Relaxed surfaces of Mg5GaTl2 (I4/mcm)

Miller indices refer to the conventional cell with roughly a = 11.2 Å, c = 5.7 Å. A slab's termination, or an adsorbate's site, needn't be the most stable one. Unless it was free, the lattice is the bulk crystal's, which may come from another functional.

A (101) slab (6 Ga, 30 Mg and 12 Tl atoms), relaxed in r2SCAN:
48
Lattice="8.3813 0 0 0.9753 8.3243 0 0 0 28.9126" pbc="T T F"
Mg 1.944 4.797 7.711
Tl 6.405 0.773 7.827
Mg 7.431 6.146 7.781
Tl 4.411 6.316 8.019
Mg 4.923 3.338 8.132
Ga 2.288 2.101 8.233
Mg 1.879 7.935 8.406
Mg 8.069 2.962 9.037
Mg 3.98 0.367 9.742
Mg 5.992 5.499 10.426
Tl 8.969 5.534 10.369
Mg 2.941 3.706 10.619
Ga 1.421 1.256 10.69
Mg 7.19 0.012 10.884
Tl 5.635 2.484 11.111
Mg 2.984 6.873 11.493
Mg 8.305 3.106 12.353
Tl 5.658 7.432 12.746
Ga 0.52 0.42 13.125
Mg 3.127 1.608 13.065
Mg 5.196 4.566 13.141
Mg 8.359 6.316 13.433
Tl 2.257 4.446 13.614
Mg 6.28 1.24 14.078
Mg 3.076 7.084 14.834
Tl 7.1 3.878 15.298
Mg 0.998 2.008 15.479
Mg 4.161 3.758 15.771
Mg 6.23 6.716 15.848
Ga 8.836 7.905 15.787
Tl 3.699 0.892 16.167
Mg 1.052 5.218 16.559
Mg 6.372 1.451 17.419
Tl 3.722 5.84 17.802
Mg 2.167 8.312 18.029
Ga 7.936 7.068 18.223
Mg 6.416 4.618 18.294
Tl 0.388 2.791 18.543
Mg 3.364 2.825 18.486
Mg 5.377 7.958 19.17
Mg 1.288 5.362 19.876
Mg 7.478 0.389 20.506
Ga 7.069 6.224 20.68
Mg 4.434 4.986 20.78
Tl 4.946 2.008 20.894
Mg 1.926 2.178 21.132
Tl 2.951 7.552 21.086
Mg 7.413 3.527 21.202

A (110) slab (4 Ga, 20 Mg and 8 Tl atoms), relaxed in r2SCAN with the first 13 atoms held:
32
Lattice="5.7182 0 0 2.8591 7.8785 0 0 0 28.4723" pbc="T T F"
Ga 1.43 0 11.139
Ga 4.289 0 11.139
Mg 2.859 2.254 12.233
Mg 2.859 5.624 12.233
Tl 5.718 3.939 12.457
Mg 5.718 1.094 13.394
Mg 5.718 6.785 13.394
Tl 2.859 1.318 15.079
Mg 1.43 3.939 15.079
Mg 4.289 3.939 15.079
Tl 2.859 6.56 15.079
Mg 5.718 1.094 16.763
Mg 5.718 6.785 16.763
Tl 5.718 1.224 7.009
Tl 5.718 6.655 7.009
Mg 4.303 3.939 7.28
Mg 7.133 3.939 7.28
Mg 2.859 1.086 8.851
Mg 2.859 6.793 8.851
Tl 2.859 3.939 9.846
Mg 5.718 2.265 10.026
Mg 5.718 5.614 10.026
Tl 5.718 3.939 17.736
Mg 2.859 2.297 17.985
Mg 2.859 5.581 17.985
Ga 1.43 0 18.959
Ga 4.289 0 18.959
Mg 5.718 2.243 20.185
Mg 5.718 5.635 20.185
Tl 2.859 3.939 20.678
Mg 2.859 0.966 21.145
Mg 2.859 6.913 21.145

A (211) slab (6 Ga, 30 Mg and 12 Tl atoms), relaxed in r2SCAN with the first 16 atoms held:
48
Lattice="8.3813 0 0 -2.926 11.273 0 0 0 25.1804" pbc="T T F"
Mg 4.311 8.036 10.957
Mg 1.028 1.842 11.238
Mg 6.262 0.214 11.27
Mg 3.215 4.675 11.651
Ga -2.438 10.312 11.651
Tl 0.264 4.997 11.965
Tl 3.703 1.882 12.587
Mg 6.378 3.231 12.595
Mg -0.922 8.042 12.585
Tl 1.752 9.391 12.594
Tl 5.191 6.276 13.215
Ga 7.894 0.961 13.529
Mg 2.24 6.598 13.529
Mg 4.427 9.431 13.942
Mg -0.807 11.059 13.91
Mg 1.144 3.237 14.224
Mg 6.248 4.384 7.569
Mg 5.492 7.469 7.68
Mg 0.007 9.299 7.703
Mg 5.149 0.264 8.038
Ga -0.341 6.505 7.985
Tl 2.192 1.172 8.106
Tl 2.907 8.716 8.196
Tl 3.553 5.461 8.648
Mg 5.391 10.518 8.845
Tl 7.247 2.088 9.005
Mg 0.939 4.182 8.979
Mg 4.316 2.644 9.719
Ga -1.42 8.363 9.873
Mg 1.227 7.265 10.229
Mg 6.281 5.622 10.349
Mg 0.151 10.713 10.563
Mg 5.305 0.56 14.617
Mg -0.826 5.651 14.831
Mg 4.228 4.008 14.951
Ga 6.875 2.91 15.307
Mg 1.14 8.629 15.462
Mg 4.516 7.091 16.201
Tl -1.792 9.185 16.175
Mg 0.064 0.755 16.335
Tl 1.903 5.812 16.533
Tl 2.548 2.557 16.984
Tl 3.264 10.101 17.074
Mg 0.306 11.009 17.142
Ga 5.796 4.768 17.195
Mg 5.448 1.974 17.477
Mg -0.037 3.804 17.5
Mg -0.793 6.889 17.612

A (321) slab (8 Ga, 40 Mg and 16 Tl atoms), relaxed in r2SCAN with the first 30 atoms held:
64
Lattice="8.3813 0 0 3.5046 15.5773 0 0 0 24.3594" pbc="T T F"
Mg 3.215 4.311 10.141
Ga 4.968 12.1 10.141
Mg 7.459 7.803 10.235
Mg 6.599 14.475 10.266
Mg 1.028 1.462 10.424
Tl 8.645 4.699 10.368
Mg 7.575 11.051 10.794
Mg 9.767 15.467 10.847
Mg 4.427 9.478 11.217
Tl 5.191 6.241 11.273
Mg 6.378 3.137 11.405
Mg 10.742 12.042 11.375
Mg 2.24 6.629 11.5
Ga 3.992 14.418 11.5
Tl 3.703 1.826 11.722
Tl 8.183 13.751 12.637
Ga 7.894 1.159 12.859
Mg 9.646 8.948 12.859
Mg 1.144 3.535 12.984
Mg 5.508 12.44 12.954
Mg 7.459 6.099 13.142
Tl 6.694 9.336 13.087
Mg 2.119 0.11 13.512
Mg 4.311 4.527 13.566
Mg 10.858 14.115 13.936
Tl 3.241 10.878 13.991
Mg 5.287 1.102 14.094
Mg 4.427 7.774 14.124
Ga 6.918 3.478 14.219
Mg 8.671 11.266 14.219
Tl 3.511 4.879 7.154
Ga 6.86 7.492 7.461
Tl 2.211 0.111 7.571
Mg 8.492 9.732 7.633
Mg 1.21 3.143 7.728
Mg 8.693 14.999 7.791
Mg 6.476 12.447 7.874
Mg 9.454 6.491 8.059
Mg 3.418 10.779 8.254
Tl 7.131 1.693 8.385
Mg 6.285 4.869 8.438
Mg 4.21 2.138 8.496
Mg 4.237 7.432 8.632
Ga 5.91 9.705 8.551
Tl 9.365 12.369 8.595
Mg 3.455 14.124 8.722
Tl 10.169 8.999 9.897
Tl 1.716 6.578 14.462
Mg 8.431 1.453 15.637
Mg 7.649 8.146 15.727
Tl 2.521 3.208 15.764
Ga 5.976 5.872 15.809
Mg 5.601 10.708 15.922
Mg 7.676 13.439 15.863
Tl 4.755 13.884 15.975
Mg 8.468 4.798 16.105
Mg 2.432 9.086 16.3
Mg 5.41 3.13 16.485
Mg 3.193 0.579 16.569
Mg 10.675 12.435 16.631
Mg 3.394 5.845 16.726
Tl 9.675 15.466 16.788
Ga 5.026 8.085 16.899
Tl 8.375 10.699 17.206

A (411) slab (10 Ga, 50 Mg and 20 Tl atoms), relaxed in r2SCAN:
80
Lattice="11.6465 0 0 1.1183 12.4736 0 0 0 25.5231" pbc="T T F"
Mg 8.225 0.432 7.413
Ga 8.238 7.065 7.406
Tl 11.818 9.925 7.461
Mg 3.662 9.005 7.571
Mg 5.609 6.02 7.677
Tl 3.084 1.716 7.78
Tl 10.636 1.933 7.807
Mg 8.682 4.373 7.828
Mg 0.926 4.073 7.924
Tl 2.413 6.501 8.037
Mg 5.792 11.444 7.989
Mg 6.018 2.499 8.138
Mg 8.826 9.851 8.073
Ga 6.349 8.657 8.164
Mg 2.414 11.886 8.264
Mg 10.913 7.128 8.474
Mg 3.766 3.99 9.533
Mg 11.224 11.969 9.784
Tl 6.636 0.146 9.899
Ga 4.074 10.3 9.968
Mg 1.565 8.941 10.148
Tl 6.559 4.723 10.2
Tl 10.49 4.715 10.248
Mg 8.096 7.26 10.249
Mg 0.705 1.973 10.307
Mg 4.502 7.486 10.274
Mg 8.755 2.291 10.465
Mg 3.547 0.51 10.636
Tl 10.078 9.434 10.749
Mg 1.699 5.581 10.839
Mg 6.726 10.071 10.899
Ga 2.109 11.678 11.121
Mg 5.88 2.385 11.994
Mg 11.136 6.964 12.118
Ga 10.614 0.763 12.228
Tl 2.61 3.116 12.268
Mg 9.105 11.983 12.534
Mg 8.261 5.058 12.622
Mg 4.598 5.299 12.728
Tl 6.223 7.764 12.709
Tl 2.33 7.709 12.814
Mg 3.956 10.174 12.795
Mg 11.939 10.414 12.901
Mg 11.095 3.49 12.99
Ga 8.468 2.236 13.295
Tl 5.944 12.356 13.255
Mg 9.064 8.509 13.405
Mg 1.555 0.614 13.529
Ga 6.445 3.795 14.402
Mg 1.828 5.402 14.624
Mg 6.855 9.892 14.684
Tl 10.122 6.038 14.774
Mg 3.888 2.489 14.887
Mg 10.327 0.708 15.058
Mg 6.73 1.026 15.216
Mg 4.052 7.987 15.249
Mg 12.104 8.213 15.274
Tl 1.995 10.75 15.323
Tl 9.71 10.757 15.275
Mg 6.988 6.532 15.375
Tl 0.799 2.853 15.625
Ga 4.48 5.173 15.555
Mg 8.976 3.504 15.739
Mg 4.787 11.483 15.99
Mg 9.287 8.345 17.049
Mg 6.14 3.587 17.259
Mg 1.417 0.5 17.385
Ga 2.204 6.816 17.359
Mg 2.761 4.028 17.534
Mg 11.374 5.621 17.45
Tl 6.141 8.971 17.486
Mg 7.627 11.399 17.599
Tl 8.446 1.066 17.716
Tl 4.351 1.283 17.743
Mg 11.518 11.1 17.695
Mg 2.944 9.452 17.846
Mg 4.891 6.468 17.952
Mg 10.857 2.567 18.11
Tl 8.382 5.548 18.062
Ga 11.962 8.407 18.117

A (001) slab (8 Ga, 40 Mg and 16 Tl atoms), relaxed in r2SCAN:
64
Lattice="11.1419 0 0 0 11.1419 0 0 0 25.8364" pbc="T T F"
Mg 0 5.571 7.057
Ga 0 0 7.573
Tl 9.259 3.731 8.38
Tl 1.883 7.411 8.38
Tl 3.662 1.921 8.689
Mg 0.768 2.468 8.733
Mg 10.374 8.674 8.733
Tl 7.48 9.221 8.689
Mg 8.745 0.852 8.845
Mg 3.187 4.794 8.778
Mg 7.955 6.348 8.778
Mg 2.397 10.29 8.845
Mg 6.416 3.209 8.895
Mg 4.726 7.933 8.895
Mg 5.571 0 9.739
Mg 0 5.571 9.99
Ga 5.571 5.571 10.118
Ga 0 0 10.205
Tl 7.386 1.82 11.548
Mg 10.271 2.422 11.522
Tl 1.819 3.741 11.453
Mg 7.926 4.726 11.529
Mg 3.216 6.416 11.529
Tl 9.323 7.401 11.453
Mg 0.871 8.72 11.522
Tl 3.756 9.322 11.548
Mg 2.418 0.857 11.578
Mg 4.724 3.226 11.587
Mg 6.418 7.916 11.587
Mg 8.724 10.285 11.578
Mg 5.571 0 12.848
Ga 0 0 12.863
Mg 0 5.571 12.988
Ga 5.571 5.571 12.973
Mg 0.847 2.345 14.25
Mg 10.295 8.797 14.25
Mg 8.787 0.845 14.307
Mg 6.442 3.149 14.314
Tl 9.327 3.751 14.289
Mg 3.153 4.714 14.258
Mg 7.989 6.428 14.258
Tl 1.815 7.391 14.289
Mg 4.7 7.993 14.314
Mg 2.355 10.297 14.307
Tl 3.752 1.83 14.383
Tl 7.39 9.312 14.383
Ga 5.571 5.571 15.631
Ga 0 0 15.718
Mg 5.571 0 15.846
Mg 0 5.571 16.097
Mg 10.297 2.362 16.942
Mg 0.845 8.78 16.942
Mg 7.968 4.719 16.991
Mg 3.174 6.423 16.991
Mg 2.384 0.777 17.058
Mg 4.803 3.103 17.103
Tl 1.909 3.65 17.147
Tl 9.233 7.492 17.147
Mg 6.339 8.039 17.103
Mg 8.757 10.365 17.058
Tl 7.454 1.84 17.456
Tl 3.688 9.302 17.456
Ga 5.571 5.571 18.263
Mg 5.571 0 18.78

A (301) slab (8 Ga, 40 Mg and 16 Tl atoms), relaxed in r2SCAN:
64
Lattice="11.1419 0 0 5.571 10.2277 0 0 0 26.8648" pbc="T T F"
Tl 3.8 5.885 7.389
Mg 12.068 4.988 7.917
Mg 13.366 8.304 8.121
Mg 5.235 9.171 8.11
Mg 7.914 1.343 8.178
Ga 11.158 9.9 8.163
Tl 9.254 4.26 8.458
Mg 6.309 4.389 8.476
Tl 7.499 7.477 8.654
Mg 11.394 1.906 8.946
Mg 3.036 0.19 9.224
Mg 10.375 7.349 9.237
Ga 5.419 1.846 9.462
Mg 3.183 3.579 9.522
Mg 4.799 6.697 10.14
Tl 9.359 0.07 10.418
Tl 13.021 6.47 10.441
Mg 11.005 4.186 10.937
Mg 12.02 9.663 10.915
Mg 7.931 2.708 11.021
Ga 5.496 4.089 11.118
Mg 7.88 5.865 11.179
Mg 6.375 9.162 11.396
Tl 1.779 2.039 11.721
Tl 9.261 8.83 11.809
Mg 4.686 1.727 12.382
Mg 3.284 4.958 12.646
Mg 11.163 6.585 12.689
Mg 14.32 8.274 12.703
Ga 5.594 6.679 12.775
Mg 10.327 1.323 13.078
Tl 9.303 4.425 13.403
Tl 7.41 1.008 13.462
Mg 6.386 4.109 13.787
Ga 5.548 8.98 14.09
Mg 2.287 0.474 14.218
Mg 7.963 7.386 14.162
Mg 11.121 9.075 14.176
Mg 12.027 3.705 14.483
Tl 3.792 3.393 15.143
Tl 13.023 6.83 15.055
Mg 4.767 6.498 15.468
Ga 11.217 1.343 15.747
Mg 14.404 9.795 15.686
Mg 8.782 2.724 15.844
Mg 5.708 1.246 15.928
Mg 10.263 5.997 15.95
Tl 7.354 5.362 16.447
Tl 9.263 9.19 16.424
Mg 6.342 8.963 16.724
Mg 2.388 1.853 17.343
Ga 11.294 3.586 17.403
Mg 13.677 5.242 17.641
Mg 11.908 8.311 17.627
Mg 5.319 3.526 17.918
Tl 14.785 8.183 18.211
Mg 10.404 1.043 18.389
Tl 7.459 1.172 18.406
Mg 8.799 4.089 18.686
Ga 11.126 5.76 18.702
Mg 8.918 7.356 18.744
Mg 5.907 6.489 18.755
Mg 4.645 0.445 18.947
Tl 7.342 9.775 19.476

A (111) slab (10 Ga, 50 Mg and 20 Tl atoms), relaxed in r2SCAN with the first 24 atoms held:
80
Lattice="12.5236 0 0 -2.6109 12.2484 0 0 0 25.9694" pbc="T T F"
Tl 5.3 10.914 11.053
Mg -0.575 3.366 11.185
Mg 1.545 5.985 11.185
Tl 6.605 3.094 11.828
Tl 0.697 11.268 11.828
Mg 5.757 8.376 12.47
Mg 7.877 10.996 12.47
Tl 2.002 3.447 12.602
Mg 9.183 4.111 12.817
Mg 0.239 8.535 12.817
Mg 4.304 1.585 12.985
Ga 10.565 1.585 12.985
Ga 2.998 7.709 12.985
Mg 9.26 7.709 12.985
Mg 0.801 0.759 13.152
Mg 4.381 5.183 13.152
Tl -0.962 5.846 13.367
Mg 7.806 0.917 13.499
Mg 3.076 10.547 13.499
Tl 6.958 6.2 14.142
Tl 10.256 10.275 14.142
Mg -0.505 3.309 14.784
Mg 1.615 5.928 14.784
Tl 5.653 10.628 14.916
Tl 8.812 1.195 7.497
Tl 4.511 1.458 7.843
Mg -0.643 5.633 7.851
Mg 8.307 6.39 8.106
Mg 10.421 8.932 8.113
Mg 4.246 11.218 8.2
Mg 11.715 1.897 8.258
Mg 2.897 6.469 8.317
Ga 5.574 5.7 8.369
Ga -1.979 11.739 8.418
Tl 1.558 3.774 8.565
Mg 6.888 3.257 8.691
Mg 0.736 10.953 8.719
Mg 5.649 8.445 8.948
Mg 7.762 11.136 8.919
Tl 0.478 8.027 9.107
Tl 9.735 4.069 9.172
Mg 4.151 3.848 10.131
Mg 2.089 1.272 10.156
Tl 8.314 8.516 10.259
Mg 5.661 0.525 10.541
Mg 2.859 9.129 10.503
Mg 9.137 1.463 10.607
Mg 10.736 6.609 10.552
Ga 11.9 0.51 10.708
Ga 4.332 6.653 10.72
Mg 7.047 5.863 10.941
Mg -1.895 10.263 10.955
Mg 6.517 3.431 15.029
Mg 0.324 11.279 15.014
Ga 9.231 2.641 15.25
Ga 1.663 8.783 15.261
Mg 2.828 2.685 15.417
Mg 4.427 7.831 15.362
Mg 7.903 8.769 15.428
Mg 10.704 0.165 15.467
Tl 5.25 0.778 15.711
Mg 9.413 5.446 15.838
Mg -1.049 8.022 15.813
Tl 3.829 5.225 16.798
Tl 0.562 1.266 16.863
Mg 7.915 0.849 17.022
Mg 3.191 10.407 17.051
Mg 6.675 6.036 17.279
Mg 10.217 10.589 17.251
Tl -0.518 5.52 17.405
Ga 7.99 3.593 17.6
Ga 0.408 9.803 17.552
Mg 10.667 2.825 17.653
Mg 1.848 7.396 17.711
Mg 6.707 10.324 17.77
Mg 3.142 0.362 17.857
Mg 5.257 2.903 17.864
Mg 1.683 3.661 18.119
Tl 9.053 7.836 18.126
Tl 4.751 8.098 18.472

A (112) slab (8 Ga, 40 Mg and 16 Tl atoms), relaxed in r2SCAN:
64
Lattice="8.3813 0 0 0 15.7571 0 0 0 25.8967" pbc="T T F"
Tl 2.636 3.939 7.321
Mg 5.554 3.939 7.431
Mg 0.082 2.448 7.713
Mg 0.082 5.43 7.713
Mg 2.984 1.247 8.549
Mg 2.984 6.631 8.549
Tl 4.481 9.091 9.013
Tl 4.481 14.545 9.013
Ga 0.401 0.088 9.058
Ga 0.401 7.79 9.058
Mg 6.166 1.134 9.558
Mg 6.166 6.745 9.558
Mg 7.297 10.018 9.918
Mg 7.297 13.617 9.918
Mg 4.285 11.818 9.96
Mg 3.98 3.939 10.098
Tl 6.971 3.939 10.079
Tl 1.15 11.818 10.596
Mg 1.006 2.338 10.818
Mg 1.006 5.54 10.818
Mg 2.069 9.012 10.97
Mg 2.069 14.623 10.97
Ga 7.868 0.056 11.66
Tl 3.696 1.332 11.686
Tl 3.696 6.546 11.686
Ga 7.868 7.822 11.66
Mg 5.239 8.965 12.152
Mg 5.239 14.67 12.152
Tl 6.101 11.818 12.398
Mg 6.363 2.279 12.688
Mg 6.363 5.599 12.688
Mg 3.128 11.818 12.803
Mg 3.303 3.939 13.094
Mg 0.068 10.158 13.209
Mg 0.068 13.478 13.209
Tl 0.33 3.939 13.498
Mg 1.191 1.087 13.745
Mg 1.191 6.792 13.745
Ga 6.944 7.935 14.236
Tl 2.735 9.211 14.211
Tl 2.735 14.425 14.211
Ga 6.944 15.701 14.236
Mg 4.361 1.134 14.926
Mg 4.361 6.745 14.926
Mg 5.424 10.217 15.079
Mg 5.424 13.419 15.079
Tl 5.281 3.939 15.3
Mg 2.451 11.818 15.799
Tl 7.841 11.818 15.817
Mg 2.146 3.939 15.936
Mg 7.515 2.14 15.979
Mg 7.515 5.739 15.979
Mg 0.265 9.012 16.339
Mg 0.265 14.623 16.339
Ga 6.029 7.967 16.839
Ga 6.029 15.669 16.839
Tl 1.949 1.213 16.884
Tl 1.949 6.666 16.884
Mg 3.447 9.126 17.348
Mg 3.447 14.51 17.348
Mg 6.349 10.327 18.183
Mg 6.349 13.309 18.183
Mg 0.876 11.818 18.465
Tl 3.794 11.818 18.576

A (110) slab (8 Ga, 40 Mg and 16 Tl atoms), relaxed in r2SCAN:
64
Lattice="5.7182 0 0 0 15.7571 0 0 0 30.1571" pbc="T T F"
Tl 2.859 9.2 7.303
Tl 2.859 14.436 7.303
Mg 1.446 11.818 7.397
Mg 4.272 11.818 7.397
Mg 0 8.956 8.74
Mg 0 14.679 8.74
Mg 2.859 1.04 8.933
Mg 2.859 6.838 8.933
Tl 2.859 3.939 9.472
Mg 0 2.264 10.014
Mg 0 5.614 10.014
Tl 0 11.818 9.963
Mg 2.859 10.17 10.188
Mg 2.859 13.466 10.188
Ga 1.39 7.898 11.085
Ga 4.329 7.898 11.085
Ga 1.39 15.738 11.085
Ga 4.329 15.738 11.085
Mg 2.859 2.271 12.115
Mg 2.859 5.608 12.115
Mg 0 10.093 12.342
Mg 0 13.543 12.342
Tl 0 3.939 12.419
Tl 2.859 11.818 12.575
Mg 0 1.093 13.401
Mg 0 6.786 13.401
Mg 2.859 8.948 13.369
Mg 2.859 14.688 13.369
Tl 2.859 1.33 14.99
Mg 1.431 3.939 15.017
Mg 4.288 3.939 15.017
Tl 2.859 6.548 14.99
Mg 1.429 11.818 15.14
Mg 4.29 11.818 15.14
Tl 0 9.209 15.167
Tl 0 14.427 15.167
Mg 0 1.069 16.788
Mg 0 6.809 16.788
Mg 2.859 8.971 16.757
Mg 2.859 14.665 16.757
Tl 0 3.939 17.582
Tl 2.859 11.818 17.738
Mg 2.859 2.214 17.816
Mg 2.859 5.664 17.816
Mg 0 10.149 18.042
Mg 0 13.487 18.042
Ga 1.47 0.019 19.072
Ga 4.249 0.019 19.072
Ga 1.47 7.859 19.072
Ga 4.249 7.859 19.072
Mg 0 2.291 19.969
Mg 0 5.588 19.969
Mg 2.859 10.143 20.143
Mg 2.859 13.493 20.143
Tl 2.859 3.939 20.194
Tl 0 11.818 20.685
Mg 0 8.919 21.224
Mg 0 14.717 21.224
Mg 2.859 1.078 21.417
Mg 2.859 6.801 21.417
Mg 1.413 3.939 22.76
Mg 4.305 3.939 22.76
Tl 0 1.321 22.854
Tl 0 6.557 22.854
